Relaxed surfaces of Cs3LiGe4O10 (P-421m)

Miller indices refer to the conventional cell with roughly a = 10.0 Å, c = 7.1 Å. A slab's termination, or an adsorbate's site, needn't be the most stable one. Unless it was free, the lattice is the bulk crystal's, which may come from another functional.

A (001) slab (12 Cs, 16 Ge, 4 Li and 40 O atoms), relaxed in r2SCAN:
72
Lattice="10.0259 0 0 0 10.0259 0 0 0 30.5671" pbc="T T F"
Li 5.013 5.013 8.891
Cs 2.468 2.043 9.04
Cs 7.558 7.983 9.04
O 8.245 0.596 9.212
O 1.781 9.43 9.212
O 5.204 3.326 9.421
O 4.822 6.7 9.421
Cs 0 5.013 10.697
Ge 8.277 0.991 10.833
Ge 1.749 9.035 10.833
Ge 5.87 3.251 10.98
Ge 4.156 6.775 10.98
O 6.848 4.702 11.331
O 3.178 5.324 11.331
O 9.661 1.981 11.371
O 0.365 8.045 11.371
O 6.856 1.878 11.454
O 3.17 8.148 11.454
O 1.951 0.373 11.995
O 8.075 9.653 11.995
O 1.85 3.172 12.117
O 8.176 6.854 12.117
O 4.661 3.029 12.269
O 5.365 6.997 12.269
Ge 0.931 1.708 12.569
Ge 3.282 4.09 12.628
Ge 6.744 5.936 12.628
Ge 9.094 8.318 12.569
Cs 5.013 0 12.902
O 0.471 1.605 14.188
O 3.319 4.634 14.224
O 6.707 5.392 14.224
O 9.555 8.421 14.188
Cs 7.644 2.579 14.421
Cs 2.382 7.446 14.421
Li 0 0 15.272
Li 5.013 5.013 15.295
Cs 2.631 2.433 16.146
Cs 7.395 7.592 16.146
O 8.332 0.379 16.343
O 1.694 9.647 16.343
O 5.484 3.408 16.379
O 4.542 6.618 16.379
Cs 0 5.013 17.665
Ge 8.295 0.923 17.939
Ge 1.731 9.103 17.939
Ge 5.944 3.305 17.998
Ge 4.081 6.721 17.998
O 9.674 1.984 18.298
O 0.352 8.042 18.298
O 6.863 1.841 18.45
O 3.163 8.185 18.45
O 6.964 4.64 18.572
O 3.062 5.386 18.572
O 1.843 3.135 19.113
O 8.183 6.891 19.113
O 1.835 0.311 19.236
O 4.648 3.032 19.196
O 5.378 6.994 19.196
O 8.191 9.715 19.236
Ge 0.857 1.762 19.587
Ge 9.169 8.264 19.587
Ge 3.264 4.022 19.734
Ge 6.762 6.004 19.734
Cs 5.013 0 19.87
O 0.191 1.687 21.146
O 9.834 8.339 21.146
O 3.232 4.417 21.355
O 6.794 5.609 21.355
Cs 7.481 2.97 21.527
Cs 2.545 7.056 21.527
Li 0 0 21.676

A (110) slab (12 Cs, 16 Ge, 4 Li and 40 O atoms), relaxed in r2SCAN with the first 26 atoms held:
72
Lattice="7.0936 0 0 0 14.1788 0 0 0 28.8881" pbc="T T F"
Li 0 0 11.735
Li 0 7.089 11.735
Cs 6.183 3.545 11.884
Ge 2.678 8.963 12.297
Ge 2.678 12.305 12.297
O 1.062 8.563 12.558
O 1.062 12.705 12.558
O 3.134 10.634 12.695
O 3.216 1.651 12.853
O 3.216 5.438 12.853
O 6.032 0.823 13.208
O 6.032 6.266 13.208
O 3.878 8.208 13.386
O 3.878 13.061 13.386
Ge 4.415 0.563 13.609
Ge 4.415 6.527 13.609
O 3.959 0.961 15.279
Cs 2.451 3.545 15.279
O 3.959 6.129 15.279
Cs 0.911 7.239 15.279
Cs 4.643 10.634 15.279
Cs 0.911 14.03 15.279
Ge 4.415 0.563 16.95
Ge 4.415 6.527 16.95
O 3.878 8.208 17.173
O 3.878 13.061 17.173
O 4.099 7.878 8.08
Cs 3.405 10.634 8.121
O 4.099 13.391 8.08
Cs 4.554 3.545 8.366
Cs 1.021 7.384 8.561
Cs 1.021 13.884 8.561
Ge 4.432 7.636 9.743
Ge 4.432 13.633 9.743
O 3.935 1.173 10.104
O 3.935 5.917 10.104
O 6.002 7.936 10.343
O 6.002 13.332 10.343
O 3.182 8.675 10.606
O 3.182 12.593 10.606
O 3.067 3.545 10.781
O 1.084 1.428 10.86
O 1.084 5.662 10.86
Ge 2.695 1.849 11.171
Ge 2.695 5.24 11.171
Cs 6.165 10.634 11.694
O 6.143 0.584 17.176
O 6.143 6.505 17.176
O 3.715 1.798 17.939
O 3.715 5.292 17.939
O 3.978 10.634 18.088
Ge 6.655 7.143 18.813
Ge 4.229 9.028 18.767
Ge 4.229 12.24 18.767
Ge 6.655 14.125 18.813
O 1.221 7.146 18.873
O 5.995 8.802 18.868
O 5.995 12.466 18.868
O 1.221 14.123 18.873
Ge 4.284 1.976 19.679
O 5.083 3.545 19.693
Ge 4.284 5.113 19.679
O 5.698 0.924 19.922
O 5.698 6.165 19.922
O 3.347 8.676 20.143
O 3.347 12.592 20.143
Cs 1.092 10.634 20.245
Li 2.402 7.094 20.261
Li 2.402 14.174 20.261
O 3.004 1.701 20.726
O 3.004 5.388 20.726
Cs 0.796 3.545 21.048

A (101) slab (12 Cs, 16 Ge, 4 Li and 40 O atoms), relaxed in r2SCAN with the first 32 atoms held:
72
Lattice="10.0259 0 0 0 12.2816 0 0 0 29.6546" pbc="T T F"
Cs 5.013 5.512 12.485
O 9.649 7.935 12.519
Cs 2.401 2.491 12.736
O 6.84 7.876 12.661
O 1.958 6.262 12.892
O 8.068 5.647 13.327
Li 5.013 0.005 13.38
O 5.473 10.348 13.451
Ge 8.303 7.404 13.553
Ge 9.099 4.237 13.666
O 6.637 0.993 13.981
Cs 2.612 9.628 14.145
O 3.389 0.243 14.512
Ge 1.723 5.89 14.624
O 0.377 4.738 14.781
O 3.186 4.892 14.772
O 8.199 3.307 14.883
O 5.39 3.461 14.874
Ge 6.736 2.309 15.03
O 8.402 7.956 15.143
Cs 7.625 10.852 15.51
O 1.624 7.205 15.674
Ge 4.086 3.962 15.989
Ge 3.29 0.795 16.101
O 0.46 10.133 16.204
O 3.055 2.552 16.328
Li 0 8.194 16.275
O 6.971 1.937 16.763
Cs 7.414 5.708 16.918
O 1.827 0.323 16.993
O 4.636 0.264 17.136
Cs 0 2.686 17.17
Cs 4.674 9.297 6.734
O 7.07 9.145 8.064
Cs 0.045 8.646 8.563
O 3.25 8.196 8.784
O 5.727 11.654 8.804
Ge 7.18 10.531 9.023
O 8.65 11.271 9.37
Ge 3.306 8.85 10.331
O 0.484 6.128 10.419
O 3.451 10.633 10.365
Ge 4.943 11.56 10.399
Li 9.75 4.607 10.841
O 6.299 10.284 10.82
O 1.796 8.618 11.239
O 4.883 0.604 11.437
Cs 8.031 0.891 11.426
O 4.501 8.268 11.533
Ge 0.954 7.142 11.696
O 9.574 3.444 12.238
Ge 5.82 9.239 12.231
O 4.561 4.755 17.417
Ge 0.807 11.242 17.424
Ge 5.967 1.057 17.959
O 9.514 12.213 18.121
Cs 3.018 7.308 18.229
O 9.896 7.595 18.217
O 6.809 11.862 18.416
Li 4.738 3.592 18.814
O 1.287 10.196 18.835
O 5.496 2.071 19.236
Ge 9.956 8.921 19.255
O 8.464 9.847 19.29
Ge 8.319 11.63 19.324
O 3.637 9.209 20.285
Ge 2.167 9.949 20.632
O 8.263 0.003 20.871
O 0.714 8.826 20.851
Cs 5.058 11.835 21.092
O 2.057 11.335 21.59
Cs 9.687 11.183 22.921

A (211) slab (18 Cs, 24 Ge, 6 Li and 60 O atoms), relaxed in r2SCAN with the first 44 atoms held:
108
Lattice="12.2816 0 0 4.0875 15.3183 0 0 0 29.2168" pbc="T T F"
O 3.099 8.148 12.338
Li 12.277 3.286 12.612
Ge 2.299 0.91 12.835
O 10.338 2.931 12.914
O 3.829 11.843 12.891
O 10.727 6.717 12.992
O 11.56 12.071 12.979
Ge 14.065 8.877 13.101
Cs 5.503 3.963 13.198
Cs 14.93 15.284 13.193
Ge 8.97 6.734 13.318
O 0.984 1.769 13.447
O 12.989 4.952 13.446
O 8.439 5.071 13.659
Cs 6.764 12.458 13.922
O 3.297 0.065 14.037
Ge 12.137 6.298 13.994
O 12.034 15.053 14.021
Ge 9.323 3.58 14.093
O 13.067 7.808 14.11
Cs 5.522 8.657 14.086
O 8.418 7.871 14.434
O 14.437 10.032 14.412
Ge 15.225 11.627 14.429
O 7.866 2.633 14.464
Li 12.272 13.134 14.507
Cs 10.666 9.86 14.849
O 14.211 12.887 14.902
Ge 7.395 1.002 14.986
O 5.637 1.327 14.957
O 4.401 11.395 15.419
Ge 4.228 0.396 15.514
O 10.112 3.825 15.669
O 11.636 6.288 15.709
O 8.816 14.017 15.77
Cs 1.601 3.417 15.902
O 11.283 12.526 16.129
Li 8.18 7.664 16.403
Ge 10.483 5.289 16.625
O 7.926 0.902 16.681
O 6.241 7.31 16.704
O 3.375 1.131 16.769
O 6.63 11.095 16.783
Ge 9.968 13.255 16.891
Cs 13.227 12.72 8.517
O 2.498 2.412 8.833
Cs 6.142 10.901 8.807
Li 7.902 14.828 8.928
O 7.062 5.97 9.272
O 6.496 13.797 9.293
O 4.915 0.859 9.414
O 4.59 3.94 9.605
Ge 4.05 2.267 9.698
O 0.525 0.677 9.939
Ge 6.2 4.608 10.109
O 11.523 11.261 10.136
Ge 1.337 2.207 10.164
O 3.751 10.626 10.252
Cs 9.811 4.199 10.439
Cs 10.783 8.492 10.389
Ge 5.323 14.418 10.366
O 6.123 8.629 10.543
O 3.876 13.447 10.498
O 7.09 3.313 10.683
O 12.657 3.48 10.654
Ge 6.82 7.096 10.718
Li 4.215 8.991 11.03
Cs 2.402 5.643 11.175
Ge 3.259 11.93 11.226
O 2.906 1.964 11.317
O 5.631 5.884 11.312
O 13.84 12.356 11.257
O 8.365 7.045 11.605
Ge 12.353 11.368 11.651
O 12.957 9.672 11.95
O 6.029 14.699 11.969
Cs 10.078 14.426 12.141
O 4.236 9.158 16.915
Ge 4.917 10.784 17.001
Cs 6.821 4.337 17.086
O 9.131 6.11 17.21
O 1.778 6.169 17.206
Cs 13.522 9.095 17.422
O 8.799 9.344 17.403
O 3.94 4.171 17.571
Li 4.344 2.356 17.881
O 11.607 4.63 17.876
Ge 5.182 7.93 17.872
Ge 7.984 10.741 17.906
O 8.964 12.2 17.859
Cs 13.618 13.506 17.875
Ge 3.092 5.472 18.244
O 10.364 14.416 18.159
Ge 7.129 0.697 18.311
Ge 12.786 5.865 18.496
O 5.959 1.904 18.588
O 4.525 11.405 18.576
O 4.074 6.857 18.727
O 11.997 7.237 19.06
O 5.874 8.896 19.165
O 8.497 0.505 19.316
O 1.803 5.039 19.447
O 7.292 11.077 19.507
Cs 9.251 7.734 19.735
Cs 7.827 14.167 19.744
Cs 10.091 2.621 19.758
Ge 5.601 10.541 19.88
O 5.052 10.858 21.398
